Relaxed structures from a DFT study of As on N's site next to interstitial H in GaN (P63mc)

They can include metastable forms and reference structures, such as a clean host or a free molecule. Learned potentials proposed many of the starting structures, and made any amorphous part.

A periodic cell (AsGa78HN77, charge -1), relaxed in HSE06:
157
Lattice="11.1438 -2.7574 5.1846 -1.592 -8.2721 10.3692 6.3679 -5.5148 -10.3692" pbc="T T T"
N 7.956 -6.434 -8.411
Ga 6.353 -7.356 -7.795
N 6.358 -7.352 -5.847
N 9.568 -7.359 -5.847
N 12.737 -7.345 -5.802
N 4.758 -4.604 -5.846
Ga 7.962 -6.459 -5.252
Ga 6.37 -9.182 -5.182
Ga 9.553 -9.184 -5.174
Ga 4.777 -6.433 -5.19
Ga 11.141 -6.431 -5.189
N 7.965 -6.476 -3.32
N 6.328 -3.654 -3.319
N 6.374 -9.178 -3.227
N 9.552 -9.199 -3.225
N 12.734 -9.193 -3.224
N 15.906 -9.197 -3.243
N 4.786 -6.43 -3.23
N 11.134 -6.445 -3.246
N 3.187 -3.683 -3.232
Ga 7.973 -4.586 -2.891
Ga 4.778 -10.077 -2.573
Ga 7.955 -10.112 -2.593
Ga 11.146 -10.115 -2.592
Ga 14.324 -10.119 -2.591
Ga 9.544 -7.355 -2.594
Ga 12.726 -7.352 -2.586
Ga 15.901 -7.361 -2.609
Ga 6.384 -7.343 -2.596
Ga 4.783 -4.59 -2.598
N 11.27 -4.668 -0.704
N 6.356 -12.868 -0.629
N 4.752 -10.119 -0.62
N 7.951 -10.118 -0.636
N 11.166 -10.136 -0.641
N 14.337 -10.12 -0.636
N 6.334 -7.417 -0.639
N 9.583 -7.445 -0.64
N 12.745 -7.375 -0.635
N 3.187 -7.347 -0.64
N 4.696 -4.589 -0.638
As 8.059 -4.536 -0.622
N 3.177 -1.839 -0.614
Ga 4.762 -11.954 0.004
Ga 11.152 -11.959 -0.006
Ga 14.339 -11.962 -0.001
Ga 7.942 -11.946 -0.002
Ga 9.578 -9.251 -0.002
Ga 6.341 -9.231 0.003
Ga 12.748 -9.202 -0.002
Ga 4.782 -6.428 0.005
Ga 11.143 -6.445 -0.013
Ga 14.32 -6.424 -0.004
Ga 3.125 -3.678 0.006
Ga 1.583 -0.918 0.004
Ga 7.965 -6.677 0.097
Ga 6.155 -3.551 0.099
N 11.15 -11.951 1.946
N 1.607 -6.422 1.934
N 9.548 -14.697 1.954
N 4.765 -11.952 1.958
N 7.956 -11.946 1.952
N 14.326 -11.934 1.956
N 3.175 -9.185 1.953
N 6.358 -9.2 1.952
N 9.562 -9.203 1.951
N 12.739 -9.19 1.953
N 7.949 -6.499 2.03
N 4.778 -6.432 1.962
N 11.137 -6.43 1.952
N 3.166 -3.68 1.957
N 6.305 -3.653 2.033
N 9.546 -3.68 2.108
Ga 6.362 -12.866 2.58
Ga 9.557 -12.863 2.576
Ga 12.744 -12.87 2.585
Ga 4.763 -10.109 2.579
Ga 7.96 -10.101 2.576
Ga 11.154 -10.117 2.588
Ga 14.333 -10.101 2.591
Ga 6.345 -7.375 2.629
Ga 9.57 -7.367 2.618
Ga 3.181 -7.35 2.593
Ga 12.731 -7.347 2.58
Ga 1.581 -4.595 2.601
Ga 4.742 -4.603 2.631
Ga 7.938 -4.609 2.579
Ga 11.165 -4.593 2.629
Ga 3.186 -1.841 2.578
Ga 6.367 -1.815 2.623
N 6.369 -12.863 4.533
N 9.571 -12.873 4.516
N 12.738 -12.865 4.538
N 4.778 -10.097 4.521
N 7.964 -10.088 4.516
N 11.148 -10.111 4.537
N 12.702 -7.354 4.535
N 3.204 -7.347 4.547
N 14.312 -15.617 4.581
N 1.618 -10.101 4.557
N 6.359 -7.36 4.57
N 9.55 -7.356 4.561
N 1.602 -4.575 4.551
N 4.767 -4.601 4.575
N 7.936 -4.611 4.554
N 11.144 -4.606 4.581
Ga 4.745 -11.934 5.118
Ga 7.991 -11.929 5.11
Ga 12.729 -14.693 5.202
Ga 11.15 -11.947 5.175
Ga 14.317 -11.94 5.187
Ga 3.192 -9.185 5.188
Ga 6.365 -9.2 5.182
Ga 9.558 -9.192 5.182
Ga 12.738 -9.188 5.173
Ga 1.619 -6.416 5.177
Ga 4.779 -6.437 5.205
Ga 7.954 -6.441 5.192
Ga 11.129 -6.44 5.201
Ga 6.365 -3.677 5.19
Ga 9.533 -3.685 5.165
N 8.014 -11.92 7.029
N 12.722 -14.696 7.149
N 11.155 -11.943 7.116
N 3.195 -9.186 7.141
N 6.361 -9.198 7.124
N 9.564 -9.188 7.121
N 1.59 -6.433 7.136
N 7.959 -6.445 7.148
N 11.137 -6.44 7.147
N 4.777 -6.439 7.152
Ga 9.558 -12.871 7.755
Ga 12.727 -12.858 7.795
Ga 1.622 -10.123 7.798
Ga 4.778 -10.116 7.775
Ga 7.965 -10.108 7.758
Ga 11.159 -10.103 7.756
Ga -0.01 -7.357 7.776
Ga 3.178 -7.351 7.777
Ga 6.369 -7.366 7.784
Ga 9.55 -7.366 7.795
N 11.222 -10.068 9.68
N 4.716 -10.037 9.731
N 7.964 -9.974 9.668
N 3.166 -7.323 9.73
N 6.366 -7.347 9.734
N 9.573 -7.341 9.743
Ga 11.155 -11.909 10.394
Ga 6.364 -9.195 10.359
Ga 9.594 -9.206 10.394
Ga 3.149 -9.143 10.373
Ga 8.35 -11.728 10.526
H 9.648 -10.978 11.13
N 6.37 -9.195 12.325
N 11.201 -11.975 12.38
N 9.557 -9.128 12.378
Ga 7.972 -10.093 12.999

A periodic cell (AsGa78HN77, net moment 1 μB), relaxed in HSE06:
157
Lattice="11.1438 -2.7574 5.1846 -1.592 -8.2721 10.3692 6.3679 -5.5148 -10.3692" pbc="T T T"
N 7.957 -6.511 -8.373
Ga 6.349 -7.386 -7.753
N 6.362 -7.359 -5.808
N 9.564 -7.355 -5.815
N 12.742 -7.361 -5.827
N 4.781 -4.596 -5.819
Ga 6.364 -9.191 -5.181
Ga 9.561 -9.185 -5.18
Ga 4.777 -6.434 -5.186
Ga 7.962 -6.44 -5.198
Ga 11.153 -6.439 -5.197
N 11.166 -6.427 -3.253
N 6.374 -9.178 -3.226
N 12.741 -9.182 -3.223
N 15.916 -9.192 -3.201
N 9.598 -9.138 -3.235
N 4.789 -6.46 -3.237
N 7.973 -6.427 -3.24
N 3.232 -3.749 -3.229
N 6.385 -3.681 -3.233
Ga 11.154 -10.102 -2.589
Ga 14.322 -10.107 -2.583
Ga 4.725 -10.006 -2.595
Ga 8.017 -10.012 -2.589
Ga 15.919 -7.354 -2.581
Ga 6.386 -7.345 -2.595
Ga 9.577 -7.316 -2.595
Ga 12.744 -7.343 -2.593
Ga 4.819 -4.646 -2.593
Ga 7.971 -4.597 -2.593
N 6.369 -12.271 -0.73
N 11.119 -4.593 -0.714
N 11.155 -10.1 -0.635
N 14.323 -10.095 -0.636
N 4.727 -9.993 -0.647
N 8.02 -9.997 -0.641
N 3.173 -7.315 -0.65
N 6.387 -7.342 -0.643
N 9.573 -7.307 -0.643
N 12.742 -7.332 -0.635
N 4.815 -4.644 -0.641
N 7.965 -4.587 -0.641
N 3.304 -1.985 -0.549
Ga 11.149 -11.943 -0.005
Ga 14.316 -11.93 -0.004
Ga 4.688 -11.804 0.024
Ga 8.051 -11.809 0.024
Ga 6.376 -9.17 -0.009
Ga 12.739 -9.172 0.002
Ga 9.594 -9.13 0.004
Ga 4.794 -6.46 0.004
Ga 7.968 -6.421 0.001
Ga 11.156 -6.4 -0.001
Ga 14.339 -6.425 0.001
Ga 3.228 -3.791 0.047
Ga 6.372 -3.678 0.001
Ga 9.557 -3.678 0.001
Ga 1.592 -1.241 0.045
N 11.134 -11.948 1.948
N 14.282 -11.894 1.942
N 3.192 -9.183 1.938
N 6.365 -9.199 1.947
N 1.607 -6.43 1.936
N 9.557 -14.706 1.981
N 7.959 -11.96 1.953
N 4.766 -11.945 1.956
N 9.538 -9.221 1.952
N 12.72 -9.17 1.953
N 11.092 -6.5 1.953
N 4.776 -6.449 1.958
N 7.944 -6.44 1.959
N 3.184 -3.713 1.985
N 6.327 -3.677 1.954
N 9.457 -3.679 1.959
Ga 6.36 -12.906 2.545
Ga 9.551 -12.869 2.597
Ga 12.727 -12.862 2.586
Ga 4.776 -10.106 2.598
Ga 7.944 -10.125 2.591
Ga 11.141 -10.111 2.587
Ga 14.311 -10.074 2.586
Ga 3.184 -7.358 2.593
Ga 6.36 -7.367 2.596
Ga 9.511 -7.405 2.596
Ga 12.73 -7.336 2.6
Ga 1.588 -4.605 2.609
Ga 4.769 -4.619 2.613
Ga 7.892 -4.599 2.603
Ga 3.202 -1.868 2.611
Ga 6.373 -1.843 2.594
Ga 10.892 -4.738 2.711
N 14.349 -15.624 4.544
N 6.36 -12.884 4.511
N 9.548 -12.87 4.545
N 12.73 -12.866 4.541
N 1.631 -10.126 4.475
N 4.78 -10.113 4.546
N 7.94 -10.132 4.534
N 11.136 -10.116 4.542
N 3.186 -7.36 4.547
N 6.36 -7.359 4.549
N 9.506 -7.406 4.545
N 1.597 -4.573 4.548
N 12.728 -7.357 4.555
N 11.023 -4.741 4.634
N 4.776 -4.605 4.561
N 7.945 -4.595 4.557
Ga 12.735 -14.712 5.167
Ga 4.784 -11.954 5.176
Ga 7.94 -11.965 5.159
Ga 11.137 -11.953 5.174
Ga 14.292 -11.89 5.178
Ga 3.186 -9.2 5.188
Ga 6.368 -9.195 5.185
Ga 9.523 -9.228 5.174
Ga 12.727 -9.19 5.173
Ga 11.091 -6.545 5.231
Ga 1.608 -6.411 5.156
Ga 4.773 -6.441 5.197
Ga 7.947 -6.437 5.188
Ga 6.361 -3.678 5.197
Ga 9.535 -3.675 5.228
N 12.744 -14.719 7.115
N 7.951 -11.947 7.108
N 11.151 -11.943 7.129
N 3.279 -9.196 7.146
N 6.406 -9.185 7.135
N 9.543 -9.192 7.119
N 4.782 -6.429 7.149
N 7.955 -6.426 7.14
N 1.684 -6.299 7.092
N 11.132 -6.471 7.168
Ga 9.539 -12.868 7.72
Ga 12.76 -12.881 7.725
Ga 11.149 -10.08 7.719
Ga 0.001 -6.914 7.749
Ga 4.847 -10.114 7.785
Ga 7.974 -10.121 7.77
Ga 6.37 -7.351 7.778
Ga 9.531 -7.361 7.782
Ga 3.18 -7.35 7.776
Ga 1.843 -10.258 7.896
N 4.795 -10.107 9.741
N 7.966 -10.114 9.724
N 11.149 -10.042 9.652
N 3.172 -7.35 9.734
N 6.367 -7.352 9.731
N 9.538 -7.328 9.724
H 0 -7.793 9.818
Ga 11.153 -11.926 10.114
Ga 9.543 -9.166 10.334
Ga 3.203 -9.191 10.411
Ga 6.382 -9.19 10.376
N 6.367 -9.188 12.329
N 9.466 -9.052 12.271
As 11.145 -11.877 12.409
Ga 7.971 -10.105 12.956

A periodic cell (AsGa78HN77, charge +1), relaxed in HSE06:
157
Lattice="11.1438 -2.7574 5.1846 -1.592 -8.2721 10.3692 6.3679 -5.5148 -10.3692" pbc="T T T"
N 7.968 -6.449 -8.391
Ga 6.318 -7.388 -7.896
N 6.253 -7.454 -5.955
N 9.671 -7.457 -5.951
N 12.748 -7.352 -5.824
N 4.792 -4.595 -5.819
Ga 7.962 -6.898 -5.524
Ga 6.314 -9.267 -5.184
Ga 4.759 -6.437 -5.187
Ga 11.163 -6.437 -5.183
H 7.96 -5.048 -5.096
N 15.903 -9.179 -3.263
As 7.958 -6.405 -3.305
N 6.306 -9.268 -3.234
N 9.602 -9.269 -3.234
N 12.748 -9.196 -3.235
N 4.678 -6.439 -3.239
N 11.24 -6.438 -3.233
N 3.184 -3.673 -3.229
N 6.317 -3.571 -3.231
Ga 4.726 -10.169 -2.583
Ga 11.187 -10.164 -2.589
Ga 7.952 -10.103 -2.588
Ga 14.332 -10.114 -2.599
Ga 12.81 -7.359 -2.591
Ga 15.941 -7.354 -2.595
Ga 4.776 -4.595 -2.593
Ga 6.117 -7.491 -2.505
Ga 9.799 -7.49 -2.504
Ga 7.96 -4.269 -2.503
N 6.37 -12.866 -0.63
N 4.764 -10.121 -0.632
N 7.957 -10.103 -0.636
N 11.148 -10.121 -0.64
N 14.322 -10.114 -0.647
N 3.171 -7.357 -0.639
N 6.325 -7.38 -0.589
N 9.596 -7.376 -0.587
N 12.751 -7.356 -0.637
N 4.787 -4.604 -0.646
N 11.143 -4.597 -0.633
N 7.958 -4.548 -0.595
N 3.188 -1.839 -0.634
Ga 4.771 -11.954 0.001
Ga 11.145 -11.953 0.005
Ga 14.315 -11.952 0
Ga 7.963 -11.941 -0.005
Ga 6.357 -9.216 0.025
Ga 9.558 -9.215 0.022
Ga 12.731 -9.195 -0.004
Ga 4.751 -6.432 0.022
Ga 7.957 -6.436 -0.046
Ga 11.17 -6.427 0.026
Ga 14.329 -6.431 0.005
Ga 3.185 -3.695 -0.033
Ga 6.348 -3.656 0.021
Ga 1.598 -0.917 -0.01
N 9.576 -14.694 1.926
N 12.694 -9.191 1.945
N 7.956 -6.435 1.918
N 3.19 -3.714 1.913
N 11.136 -11.952 1.957
N 14.308 -11.959 1.955
N 4.788 -11.945 1.959
N 7.964 -11.945 1.955
N 3.181 -9.186 1.953
N 6.365 -9.2 1.965
N 9.543 -9.196 1.961
N 1.593 -6.436 1.953
N 4.772 -6.44 1.963
N 11.15 -6.426 1.966
N 6.359 -3.672 1.962
N 9.553 -3.684 1.969
Ga 6.377 -12.863 2.542
Ga 3.246 -1.881 2.478
Ga 9.551 -12.869 2.591
Ga 12.721 -12.876 2.594
Ga 4.768 -10.096 2.59
Ga 7.958 -10.101 2.594
Ga 11.125 -10.115 2.598
Ga 14.253 -10.119 2.593
Ga 3.18 -7.351 2.594
Ga 6.373 -7.353 2.577
Ga 12.736 -7.358 2.583
Ga 9.547 -7.347 2.569
Ga 1.594 -4.601 2.575
Ga 4.782 -4.609 2.588
Ga 7.954 -4.606 2.574
Ga 11.148 -4.592 2.599
Ga 6.376 -1.838 2.594
N 14.329 -15.622 4.543
N 12.731 -12.87 4.547
N 6.372 -12.635 4.512
N 1.592 -10.109 4.548
N 7.979 -10.05 4.54
N 11.14 -10.114 4.549
N 4.755 -10.041 4.54
N 12.74 -7.365 4.529
N 3.175 -7.328 4.545
N 6.382 -7.346 4.531
N 9.555 -7.334 4.521
N 1.588 -4.582 4.543
N 4.809 -4.626 4.536
N 7.962 -4.596 4.527
N 9.545 -12.869 4.552
N 11.151 -4.589 4.554
Ga 11.151 -6.442 5.146
Ga 12.744 -14.704 5.185
Ga 11.152 -11.949 5.191
Ga 14.32 -11.95 5.187
Ga 4.702 -11.835 5.194
Ga 8.042 -11.84 5.198
Ga 3.158 -9.152 5.185
Ga 6.373 -9.166 5.182
Ga 9.572 -9.154 5.176
Ga 12.73 -9.195 5.186
Ga 4.792 -6.453 5.177
Ga 1.582 -6.43 5.185
Ga 7.966 -6.427 5.172
Ga 3.235 -3.757 5.186
Ga 6.382 -3.679 5.178
Ga 9.542 -3.672 5.156
N 12.779 -14.699 7.138
N 8.016 -11.851 7.142
N 11.148 -11.948 7.142
N 3.152 -9.151 7.136
N 6.375 -9.178 7.136
N 9.579 -9.162 7.127
N 4.79 -6.462 7.128
N 11.151 -6.46 7.093
N 1.578 -6.42 7.137
N 7.968 -6.43 7.128
Ga 9.559 -12.867 7.787
Ga 12.74 -12.864 7.778
Ga 1.586 -10.106 7.775
Ga 11.148 -10.109 7.775
Ga 4.744 -10.024 7.781
Ga 7.996 -10.034 7.787
Ga -0.002 -7.355 7.778
Ga 3.172 -7.324 7.772
Ga 6.382 -7.349 7.777
Ga 9.558 -7.343 7.764
N 4.775 -10.096 9.728
N 7.955 -10.109 9.734
N 11.141 -10.11 9.73
N 6.364 -7.354 9.729
N 9.519 -7.384 9.718
N 3.182 -7.338 9.724
Ga 3.191 -9.173 10.348
Ga 7.976 -11.938 10.397
Ga 11.144 -11.947 10.37
Ga 6.368 -9.188 10.374
Ga 9.543 -9.21 10.374
N 11.142 -11.947 12.325
N 6.367 -9.196 12.323
N 9.537 -9.226 12.323
Ga 7.948 -10.124 12.964

A periodic cell (AsGa78HN77, net moment 1 μB), relaxed in HSE06:
157
Lattice="11.1438 -2.7574 5.1846 -1.592 -8.2721 10.3692 6.3679 -5.5148 -10.3692" pbc="T T T"
N 7.958 -6.432 -8.412
Ga 6.356 -7.353 -7.797
N 6.36 -7.348 -5.851
N 4.761 -4.605 -5.85
N 9.57 -7.361 -5.846
N 12.734 -7.342 -5.801
Ga 7.965 -6.461 -5.257
Ga 6.379 -9.171 -5.187
Ga 9.553 -9.187 -5.176
Ga 4.779 -6.432 -5.191
Ga 11.139 -6.428 -5.183
N 7.964 -6.482 -3.324
N 6.324 -3.65 -3.324
N 6.372 -9.186 -3.234
N 9.555 -9.196 -3.227
N 12.735 -9.189 -3.231
N 15.908 -9.197 -3.246
N 4.785 -6.428 -3.232
N 11.134 -6.433 -3.231
N 3.18 -3.676 -3.237
Ga 7.968 -4.589 -2.922
Ga 4.779 -10.086 -2.587
Ga 7.961 -10.107 -2.593
Ga 11.149 -10.114 -2.595
Ga 14.323 -10.113 -2.594
Ga 9.544 -7.355 -2.595
Ga 12.728 -7.351 -2.59
Ga 15.905 -7.362 -2.611
Ga 6.38 -7.346 -2.599
Ga 4.779 -4.588 -2.6
As 7.998 -4.572 -0.65
N 11.258 -4.616 -0.665
N 6.36 -12.866 -0.63
N 4.753 -10.132 -0.638
N 7.956 -10.115 -0.638
N 11.171 -10.137 -0.645
N 14.333 -10.109 -0.64
N 6.33 -7.424 -0.642
N 9.59 -7.439 -0.639
N 12.738 -7.358 -0.637
N 3.186 -7.349 -0.641
N 4.689 -4.586 -0.641
N 3.171 -1.833 -0.631
Ga 4.764 -11.957 0.008
Ga 11.157 -11.961 -0.006
Ga 7.949 -11.942 0.002
Ga 14.331 -11.944 -0.003
Ga 9.585 -9.252 -0.002
Ga 6.339 -9.239 -0.003
Ga 12.744 -9.194 -0.003
Ga 4.78 -6.428 0.003
Ga 11.141 -6.439 -0.002
Ga 14.328 -6.435 -0.007
Ga 3.118 -3.676 0.001
Ga 1.584 -0.915 0.008
Ga 7.963 -6.704 0.103
Ga 6.133 -3.539 0.104
N 9.547 -14.697 1.949
N 11.152 -11.952 1.945
N 3.184 -9.186 1.945
N 6.362 -9.2 1.946
N 1.598 -6.427 1.947
N 4.769 -11.952 1.957
N 7.959 -11.945 1.953
N 14.33 -11.941 1.952
N 9.565 -9.203 1.951
N 12.74 -9.191 1.951
N 7.953 -6.497 2.029
N 4.778 -6.431 1.96
N 11.137 -6.431 1.956
N 3.167 -3.678 1.953
N 6.309 -3.649 2.031
N 9.57 -3.666 2.07
Ga 6.366 -12.865 2.582
Ga 9.559 -12.863 2.577
Ga 12.741 -12.866 2.588
Ga 4.77 -10.108 2.578
Ga 7.962 -10.1 2.576
Ga 11.154 -10.118 2.591
Ga 14.334 -10.102 2.591
Ga 3.183 -7.351 2.589
Ga 6.343 -7.376 2.628
Ga 9.569 -7.373 2.623
Ga 12.733 -7.353 2.583
Ga 1.583 -4.594 2.598
Ga 4.742 -4.603 2.629
Ga 7.936 -4.609 2.565
Ga 11.167 -4.609 2.637
Ga 3.188 -1.84 2.578
Ga 6.36 -1.812 2.626
N 6.373 -12.862 4.537
N 9.572 -12.873 4.52
N 12.738 -12.866 4.54
N 1.64 -10.113 4.541
N 4.787 -10.094 4.521
N 7.968 -10.087 4.52
N 11.147 -10.112 4.542
N 12.7 -7.358 4.536
N 3.192 -7.348 4.545
N 1.597 -4.584 4.549
N 7.945 -4.604 4.535
N 14.315 -15.62 4.576
N 6.357 -7.361 4.57
N 9.55 -7.356 4.565
N 4.768 -4.602 4.571
N 11.145 -4.602 4.576
Ga 4.746 -11.932 5.112
Ga 7.995 -11.926 5.109
Ga 12.728 -14.695 5.199
Ga 11.151 -11.948 5.178
Ga 14.322 -11.943 5.179
Ga 3.208 -9.184 5.184
Ga 6.373 -9.199 5.187
Ga 9.559 -9.192 5.186
Ga 12.737 -9.191 5.179
Ga 1.611 -6.42 5.183
Ga 4.775 -6.437 5.202
Ga 7.952 -6.436 5.183
Ga 11.13 -6.44 5.198
Ga 6.366 -3.676 5.183
Ga 9.534 -3.685 5.171
N 8.014 -11.919 7.037
N 12.726 -14.7 7.144
N 11.156 -11.945 7.128
N 3.19 -9.184 7.137
N 6.369 -9.202 7.139
N 9.562 -9.185 7.134
N 1.595 -6.429 7.138
N 4.779 -6.44 7.149
N 7.956 -6.436 7.139
N 11.141 -6.435 7.142
Ga 9.558 -12.861 7.76
Ga 12.742 -12.863 7.775
Ga 1.615 -10.118 7.784
Ga 4.776 -10.116 7.774
Ga 7.97 -10.112 7.763
Ga 11.153 -10.106 7.764
Ga 6.371 -7.363 7.78
Ga 0.012 -7.343 7.791
Ga 3.184 -7.348 7.778
Ga 9.55 -7.349 7.775
N 11.18 -10.09 9.714
N 4.723 -10.034 9.73
N 8.001 -10.008 9.706
N 6.377 -7.358 9.732
N 3.17 -7.321 9.728
N 9.57 -7.314 9.727
Ga 11.216 -11.942 10.361
Ga 6.368 -9.197 10.369
Ga 3.148 -9.139 10.369
Ga 9.594 -9.135 10.361
Ga 8.256 -11.782 10.486
H 9.632 -10.988 11.318
N 11.168 -11.952 12.343
N 6.368 -9.195 12.329
N 9.559 -9.167 12.342
Ga 7.959 -10.085 13.006

A periodic cell (AsGa78HN77, charge -1), relaxed in HSE06:
157
Lattice="11.1438 -2.7574 5.1846 -1.592 -8.2721 10.3692 6.3679 -5.5148 -10.3692" pbc="T T T"
N 7.957 -6.55 -8.298
Ga 6.352 -7.401 -7.744
N 6.351 -7.37 -5.791
N 9.575 -7.366 -5.799
N 12.743 -7.364 -5.827
N 4.781 -4.599 -5.821
Ga 6.362 -9.199 -5.174
Ga 9.562 -9.192 -5.173
Ga 4.776 -6.436 -5.181
Ga 7.962 -6.449 -5.212
Ga 11.155 -6.443 -5.194
N 6.374 -9.185 -3.22
N 12.742 -9.185 -3.222
N 15.918 -9.198 -3.198
N 9.6 -9.141 -3.229
N 4.787 -6.46 -3.232
N 7.973 -6.432 -3.243
N 11.17 -6.427 -3.25
N 3.23 -3.75 -3.231
N 6.383 -3.684 -3.234
Ga 11.155 -10.105 -2.586
Ga 14.325 -10.109 -2.585
Ga 4.723 -10.013 -2.583
Ga 8.018 -10.019 -2.576
Ga 15.927 -7.36 -2.587
Ga 6.386 -7.35 -2.596
Ga 9.578 -7.318 -2.596
Ga 12.747 -7.346 -2.592
Ga 4.815 -4.645 -2.585
Ga 7.968 -4.603 -2.596
N 6.369 -12.102 -0.816
N 11.121 -4.589 -0.715
N 11.163 -10.099 -0.633
N 14.323 -10.098 -0.635
N 4.699 -9.967 -0.64
N 8.048 -9.974 -0.633
N 3.165 -7.31 -0.647
N 6.39 -7.349 -0.644
N 9.582 -7.297 -0.643
N 12.745 -7.333 -0.636
N 4.818 -4.657 -0.637
N 7.963 -4.59 -0.642
N 3.321 -2.008 -0.551
Ga 11.146 -11.945 -0.007
Ga 14.316 -11.933 -0.003
Ga 4.699 -11.803 0.01
Ga 8.04 -11.81 0.01
Ga 6.376 -9.186 -0.02
Ga 12.744 -9.172 0.004
Ga 9.609 -9.118 0.01
Ga 4.796 -6.467 0.003
Ga 7.969 -6.424 0
Ga 11.161 -6.393 0.002
Ga 14.341 -6.425 0.003
Ga 3.222 -3.784 0.048
Ga 6.366 -3.679 0
Ga 9.556 -3.681 0.001
Ga 1.596 -1.061 0.032
N 7.957 -11.963 1.946
N 11.132 -11.951 1.948
N 4.769 -11.949 1.948
N 14.28 -11.894 1.942
N 3.187 -9.186 1.942
N 6.366 -9.204 1.943
N 1.607 -6.435 1.938
N 9.555 -14.713 1.984
N 9.543 -9.218 1.958
N 12.719 -9.172 1.955
N 4.78 -6.458 1.957
N 11.096 -6.498 1.951
N 7.947 -6.443 1.959
N 3.19 -3.729 1.989
N 6.33 -3.682 1.954
N 9.459 -3.682 1.955
Ga 6.361 -12.938 2.525
Ga 9.544 -12.876 2.59
Ga 12.725 -12.864 2.585
Ga 4.777 -10.114 2.592
Ga 7.945 -10.132 2.584
Ga 11.141 -10.114 2.588
Ga 14.309 -10.076 2.59
Ga 3.185 -7.362 2.592
Ga 6.364 -7.374 2.594
Ga 9.517 -7.401 2.602
Ga 12.73 -7.335 2.604
Ga 1.588 -4.605 2.608
Ga 4.772 -4.627 2.613
Ga 7.897 -4.601 2.605
Ga 3.199 -1.884 2.618
Ga 6.37 -1.845 2.592
Ga 10.897 -4.738 2.729
N 14.347 -15.622 4.539
N 6.357 -12.888 4.51
N 9.544 -12.875 4.542
N 12.721 -12.867 4.541
N 1.63 -10.128 4.475
N 4.779 -10.117 4.543
N 7.937 -10.139 4.531
N 11.135 -10.122 4.543
N 3.191 -7.365 4.542
N 6.363 -7.363 4.548
N 9.505 -7.417 4.549
N 1.597 -4.573 4.547
N 12.726 -7.363 4.556
N 11.009 -4.758 4.632
N 4.778 -4.611 4.562
N 7.942 -4.594 4.559
Ga 1.614 -6.412 5.145
Ga 12.739 -14.716 5.164
Ga 4.786 -11.959 5.173
Ga 7.934 -11.973 5.154
Ga 11.13 -11.957 5.171
Ga 14.276 -11.882 5.183
Ga 3.186 -9.204 5.187
Ga 6.367 -9.2 5.181
Ga 9.52 -9.233 5.171
Ga 12.722 -9.187 5.175
Ga 11.098 -6.533 5.231
Ga 4.777 -6.446 5.197
Ga 7.954 -6.437 5.185
Ga 6.362 -3.681 5.197
Ga 9.555 -3.68 5.225
N 12.747 -14.722 7.115
N 7.95 -11.953 7.105
N 11.15 -11.947 7.126
N 3.278 -9.2 7.142
N 6.403 -9.189 7.132
N 9.539 -9.201 7.118
N 4.785 -6.432 7.149
N 7.954 -6.43 7.139
N 1.702 -6.295 7.071
N 11.127 -6.485 7.17
Ga 9.539 -12.869 7.722
Ga 12.758 -12.885 7.727
Ga 11.148 -10.086 7.718
Ga 0.001 -6.886 7.716
Ga 4.841 -10.117 7.788
Ga 7.969 -10.128 7.766
Ga 3.178 -7.354 7.773
Ga 6.371 -7.355 7.777
Ga 9.53 -7.367 7.778
Ga 1.839 -10.26 7.914
N 11.15 -10.042 9.649
N 4.797 -10.107 9.742
N 7.961 -10.119 9.716
N 6.369 -7.354 9.73
N 3.175 -7.349 9.73
N 9.535 -7.33 9.719
H 0.002 -7.642 9.798
Ga 11.154 -11.925 10.133
Ga 9.536 -9.169 10.322
Ga 3.183 -9.197 10.407
Ga 6.379 -9.193 10.375
N 9.448 -9.048 12.249
N 6.365 -9.19 12.328
As 11.146 -11.864 12.427
Ga 7.972 -10.108 12.952
